Relaxed point defects in Hg2CdZnS4 (I-42m)

Each is one defect in a periodic cell, named by the atoms that it adds and removes. Nearby atoms may have rearranged, and its site needn't be the most stable one. Unless it was free, the lattice is the bulk crystal's, which may come from another functional.

One interstitial O atom (Cd6Hg12OS24Zn6, charge -2), loosely relaxed in r2SCAN:
49
Lattice="2.891 -8.6731 -5.7564 2.891 8.6731 -5.7564 8.6731 -2.891 5.7564" pbc="T T T"
Hg 5.777 -2.859 -8.655
Hg 5.823 2.966 -8.453
S 7.233 1.254 -7.183
S 7.16 -4.37 -7.128
S 4.42 -1.346 -7.073
S 4.529 4.546 -6.993
S 10.26 -1.334 -6.851
Zn 5.791 -5.703 -5.784
Zn 5.816 0.025 -5.78
Cd 2.933 2.973 -5.817
Cd 2.894 -2.878 -5.734
Cd 8.691 -2.888 -5.706
Zn 11.591 0.043 -5.633
S 4.425 1.387 -4.48
S 7.107 4.147 -4.478
S 4.192 7.183 -4.509
S 7.131 -6.958 -4.424
S 4.405 -4.425 -4.425
S 10.249 -4.427 -4.381
S 7.156 -1.318 -4.402
S 13.022 -1.267 -4.349
S 10.25 1.406 -4.308
Hg 5.907 -8.822 -2.958
Hg 2.872 0.036 -2.979
Hg 8.683 -5.794 -2.853
Hg 5.806 -2.911 -2.911
Hg 11.644 -2.86 -2.937
Hg 8.624 0.078 -2.818
Hg 5.83 2.785 -2.797
Hg 11.616 2.91 -2.718
S 4.223 -1.525 -1.549
S 10.103 -1.509 -1.394
S 1.572 1.562 -1.358
S 9.914 4.319 -1.423
S 10.047 -7.317 -1.312
S 7.34 -4.219 -1.329
S 7.239 1.439 -1.185
Cd 5.845 -5.876 -0.051
Zn 8.768 -2.867 -0.038
Zn 8.663 2.904 -0.032
Cd 5.598 -0.192 0.205
Zn 3.2 -2.59 0.338
S 10.002 -4.284 1.328
S 7.501 -1.556 1.329
S 10.03 1.557 1.309
O 4.336 -1.482 1.507
Hg 5.649 -2.829 2.77
Hg 8.688 0.01 2.861
Cd 8.575 -2.816 5.654

One interstitial O atom (Cd6Hg12OS24Zn6, charge +2, atomic moments summing to 1.5 μB), loosely relaxed in r2SCAN:
49
Lattice="2.891 -8.6731 -5.7564 2.891 8.6731 -5.7564 8.6731 -2.891 5.7564" pbc="T T T"
Hg 5.806 -2.838 -8.595
Hg 8.609 0.036 -8.632
S 7.131 -4.401 -7.076
S 4.406 -1.324 -7.083
S 7.123 1.395 -7.061
S 4.419 4.456 -7.061
S 10.14 -1.283 -7.043
Zn 5.765 -5.699 -5.697
Cd 2.888 -2.852 -5.729
Cd 14.423 -2.858 -5.739
Cd 8.598 -2.832 -5.701
Zn 5.762 0.039 -5.75
Zn 11.566 0.023 -5.726
Zn 5.753 5.834 -5.722
S 4.387 -4.375 -4.384
S 10.2 -4.375 -4.429
S 7.076 -1.317 -4.378
S 12.932 -1.303 -4.404
S 4.395 1.379 -4.409
S 10.19 1.357 -4.397
S 7.127 4.434 -4.431
S 4.394 7.171 -4.398
S 7.063 -7.048 -4.342
Hg 8.699 -5.737 -2.923
Hg 11.62 -2.887 -2.926
Hg 2.864 0.019 -2.926
Hg 8.645 -0.01 -2.883
Hg 11.544 2.834 -2.861
Hg 5.73 2.903 -2.892
Hg 2.899 -5.748 -2.839
Hg 5.756 -2.86 -2.847
Hg 8.249 5.499 -2.511
S 4.174 -1.525 -1.364
S 10.056 -1.518 -1.375
S 9.978 -7.254 -1.315
S 7.304 -4.231 -1.349
S 1.597 1.519 -1.259
S 7.317 1.558 -1.344
S 10.032 4.231 -1.305
Zn 8.81 -3.001 -0.154
Cd 5.488 0.273 -0.228
Cd 5.808 -5.774 0.014
Cd 11.557 0.019 -0.005
Zn 8.65 2.884 0.044
O 6.382 -1.194 1.278
S 10.003 -4.266 1.369
S 10.029 1.548 1.363
S 7.782 -1.744 1.621
Hg 8.923 0.28 3.198

One interstitial O atom (Cd6Hg12OS24Zn6, charge +1, atomic moments summing to 0.7 μB), loosely relaxed in r2SCAN:
49
Lattice="2.891 -8.6731 -5.7564 2.891 8.6731 -5.7564 8.6731 -2.891 5.7564" pbc="T T T"
Hg 8.666 0.025 -8.585
Hg 5.906 -2.855 -8.487
S 10.22 -1.339 -7.064
S 7.139 1.365 -7.057
S 4.409 4.353 -7.081
S 7.236 -4.475 -7.008
S 4.447 -1.354 -7.043
Zn 5.786 -5.832 -5.752
Cd 2.893 -2.91 -5.752
Cd 2.929 -8.664 -5.72
Cd 8.755 -2.894 -5.705
Zn 5.801 0.002 -5.725
Cd 2.87 2.905 -5.706
Zn 5.715 5.712 -5.728
S 7.15 -7.173 -4.409
S 4.445 -4.447 -4.442
S 7.125 -1.397 -4.407
S 12.942 -1.355 -4.387
S 4.389 1.305 -4.398
S 10.259 1.391 -4.421
S 7.184 4.441 -4.398
S 4.452 7.132 -4.374
S 10.282 -4.319 -4.274
Hg 8.842 -0.119 -3.055
Hg 5.64 3.022 -3.049
Hg 2.939 -5.776 -2.889
Hg 8.743 -5.832 -2.937
Hg 5.803 -2.966 -2.866
Hg 2.815 -0.014 -2.853
Hg 8.69 5.794 -2.795
Hg 11.63 -2.779 -2.737
S 6.948 1.13 -1.594
S 7.346 -4.294 -1.367
S 4.109 -1.698 -1.422
S 10.041 -7.33 -1.331
S 9.973 -1.485 -1.267
S 1.519 1.543 -1.347
S 10.075 4.242 -1.316
O 7.556 1.765 -0.294
Zn 8.714 -8.68 0.014
Cd 5.802 -5.775 -0.009
Zn 8.623 -2.927 0.006
Cd 5.509 -0.296 0.094
Zn 8.907 3.083 0.266
S 10.016 -4.262 1.319
S 7.296 -1.56 1.354
S 10.16 1.562 1.494
Hg 8.64 0.026 2.835
Hg 8.747 -5.782 2.911

One interstitial O atom (Cd16Hg32OS64Zn16), loosely relaxed in r2SCAN:
129
Lattice="0 -11.5641 -11.5127 -11.5641 0 -11.5127 11.5641 0 -11.5127" pbc="T T T"
Hg -2.846 -11.463 -31.528
S 1.365 -10.192 -30.098
Cd -2.876 -8.662 -28.755
Zn 0.019 -11.542 -28.743
Cd 2.894 -8.666 -28.739
S -1.349 -10.192 -27.414
S 4.43 -10.21 -27.423
S 1.349 -7.129 -27.424
Hg -0.007 -8.654 -25.855
S -4.265 -10.026 -24.372
S 1.535 -10.029 -24.354
S 7.327 -10.013 -24.355
S 4.25 -7.311 -24.36
S 1.544 -4.244 -24.354
S -1.538 -7.286 -24.348
Cd -5.796 -11.552 -23.012
Cd 5.807 -11.551 -22.995
Zn -8.756 -8.75 -23.015
Zn -2.911 -8.665 -23.036
Zn 2.891 -8.67 -23.022
Cd 0.003 -5.764 -22.997
Cd 5.784 -5.781 -23.013
Zn 2.894 -2.882 -23.01
Cd -0.036 -0.04 -22.986
Cd -6.041 -6.051 -22.939
Zn -2.737 -2.737 -22.802
S -7.323 -10.018 -21.675
S -1.546 -10.021 -21.7
S 4.24 -10.03 -21.684
S 10.043 -10.014 -21.664
S -4.26 -7.32 -21.677
S 1.531 -7.325 -21.684
S 7.321 -7.316 -21.677
S 4.245 -4.248 -21.678
S 1.548 -1.528 -21.661
S -1.41 -4.206 -21.579
Hg -2.896 -11.554 -20.158
Hg 5.776 -8.677 -20.152
Hg 2.883 -5.791 -20.152
Hg -2.902 -5.727 -20.194
Hg -5.711 -2.915 -20.228
Hg -8.669 -11.543 -20.127
Hg -11.548 -8.659 -20.125
Hg -5.785 -8.67 -20.109
Hg -0.017 -8.668 -20.138
Hg -8.692 -5.767 -20.11
Hg 8.672 -5.779 -20.137
Hg 5.775 -2.885 -20.141
Hg 0.095 -2.865 -20.023
S -4.421 -10.208 -18.606
S 1.348 -10.22 -18.632
S 7.113 -10.168 -18.559
S 4.402 -7.162 -18.624
S -7.148 -7.135 -18.592
S -1.384 -7.133 -18.629
S 10.208 -7.129 -18.602
S 1.389 -4.46 -18.554
S -4.426 -4.422 -18.609
S 7.129 -4.427 -18.611
S 4.424 -1.354 -18.601
S -1.332 -1.337 -18.558
Zn -5.79 -11.548 -17.27
Cd -2.887 -8.665 -17.265
Cd 2.875 -8.693 -17.271
Zn -11.547 -5.781 -17.273
Zn -5.779 -5.773 -17.264
Zn -0.025 -5.81 -17.261
Zn 5.755 -5.799 -17.3
Cd -2.89 -2.891 -17.263
Cd 2.886 -2.868 -17.247
S 7.106 -7.155 -15.962
S 4.389 -4.459 -15.968
S -1.364 -10.222 -15.939
S 4.403 -10.24 -15.946
S 1.328 -7.175 -15.938
S -4.423 -7.133 -15.927
S -7.136 -4.419 -15.925
S -1.356 -4.43 -15.927
S 10.23 -4.406 -15.948
S -4.428 -1.358 -15.929
S 1.368 -1.342 -15.896
S 7.144 -1.336 -15.942
Hg 8.729 -5.79 -14.465
Hg 5.758 -2.858 -14.466
Hg -2.898 -11.542 -14.375
Hg -5.777 -8.665 -14.38
Hg -0.022 -8.688 -14.379
Hg 5.788 -8.698 -14.431
Hg -8.667 -5.775 -14.383
Hg -2.895 -5.776 -14.383
Hg 2.855 -5.78 -14.421
Hg -11.525 -2.89 -14.381
Hg -5.782 -2.886 -14.38
Hg -0.008 -2.892 -14.384
Hg -8.681 -0.006 -14.383
Hg -2.899 -0.001 -14.386
Hg 2.917 -0.008 -14.336
S 6.926 -4.642 -13.085
S 4.1 -7.464 -12.937
S -1.532 -7.308 -12.851
S 1.534 -4.257 -12.86
S 10.011 -1.558 -12.865
S -1.539 -1.533 -12.851
S 1.468 -10.094 -12.847
S -4.252 -4.247 -12.848
S -7.318 -1.531 -12.848
S 4.286 -1.538 -12.831
O 7.488 -4.052 -11.714
Zn -2.874 -8.662 -11.496
Cd 0.003 -5.782 -11.5
Zn -2.898 -2.886 -11.512
Zn 2.903 -2.909 -11.526
Cd -0.001 -0.002 -11.502
S 1.54 -7.315 -10.166
S 4.244 -4.268 -10.173
S -1.54 -4.246 -10.174
S -4.256 -1.531 -10.175
S 1.549 -1.544 -10.188
S 7.37 -1.4 -10.065
Hg -0.002 -2.879 -8.651
Hg 2.907 -0.022 -8.621
S 1.351 -4.403 -7.093
S -1.367 -1.359 -7.113
S 4.45 -1.39 -7.13
Cd -2.899 -2.888 -5.769
Cd 2.913 -2.874 -5.76
Zn -0.006 -0.004 -5.774
Zn 5.765 -0.028 -5.765
S 1.35 -1.359 -4.431
